Relaxed structures: RhSn4

Hydrostatic pressure was applied to RhSn4. The atoms and the lattice relaxed at each pressure.

RhSn4 (P3121), at 0.5 GPa, relaxed in r2SCAN:
{"group": "P3_121", "cell": {"a": 6.819, "c": 8.639}, "sites": [["Rh", "3a", 0, 0.3117, "2/3"], ["Sn", "3b", 0, 0.0833, "1/6"], ["Sn", "3b", 0, 0.627, "1/6"], ["Sn", "6c", 0.2371, 0.4973, 0.9321]]}

RhSn4 (P3121), at 0.5 GPa, relaxed in PBEsol:
{"group": "P3_121", "cell": {"a": 6.758, "c": 8.6}, "sites": [["Rh", "3a", 0, 0.309, "2/3"], ["Sn", "3b", 0, 0.094, "1/6"], ["Sn", "3b", 0, 0.631, "1/6"], ["Sn", "6c", 0.2377, 0.5005, 0.9295]]}

RhSn4 (P3121), at 1 GPa, relaxed in r2SCAN:
{"group": "P3_121", "cell": {"a": 6.805, "c": 8.624}, "sites": [["Rh", "3a", 0, 0.3114, "2/3"], ["Sn", "3b", 0, 0.0841, "1/6"], ["Sn", "3b", 0, 0.6272, "1/6"], ["Sn", "6c", 0.2369, 0.4974, 0.9322]]}

RhSn4 (P3121), at 1 GPa, relaxed in PBEsol:
{"group": "P3_121", "cell": {"a": 6.744, "c": 8.587}, "sites": [["Rh", "3a", 0, 0.3088, "2/3"], ["Sn", "3b", 0, 0.0946, "1/6"], ["Sn", "3b", 0, 0.631, "1/6"], ["Sn", "6c", 0.2375, 0.5005, 0.9296]]}

RhSn4 (P3121), at 1.5 GPa, relaxed in r2SCAN:
{"group": "P3_121", "cell": {"a": 6.791, "c": 8.61}, "sites": [["Rh", "3a", 0, 0.3111, "2/3"], ["Sn", "3b", 0, 0.085, "1/6"], ["Sn", "3b", 0, 0.6273, "1/6"], ["Sn", "6c", 0.2368, 0.4974, 0.9322]]}

RhSn4 (P3121), at 1.5 GPa, relaxed in PBEsol:
{"group": "P3_121", "cell": {"a": 6.73, "c": 8.575}, "sites": [["Rh", "3a", 0, 0.3086, "2/3"], ["Sn", "3b", 0, 0.0953, "1/6"], ["Sn", "3b", 0, 0.6309, "1/6"], ["Sn", "6c", 0.2374, 0.5006, 0.9296]]}

RhSn4 (P3121), at 2 GPa, relaxed in r2SCAN:
{"group": "P3_121", "cell": {"a": 6.777, "c": 8.596}, "sites": [["Rh", "3a", 0, 0.3109, "2/3"], ["Sn", "3b", 0, 0.0858, "1/6"], ["Sn", "3b", 0, 0.6273, "1/6"], ["Sn", "6c", 0.2367, 0.4975, 0.9323]]}

RhSn4 (P3121), at 2 GPa, relaxed in PBEsol:
{"group": "P3_121", "cell": {"a": 6.717, "c": 8.563}, "sites": [["Rh", "3a", 0, 0.3084, "2/3"], ["Sn", "3b", 0, 0.0959, "1/6"], ["Sn", "3b", 0, 0.6309, "1/6"], ["Sn", "6c", 0.2372, 0.5007, 0.9297]]}
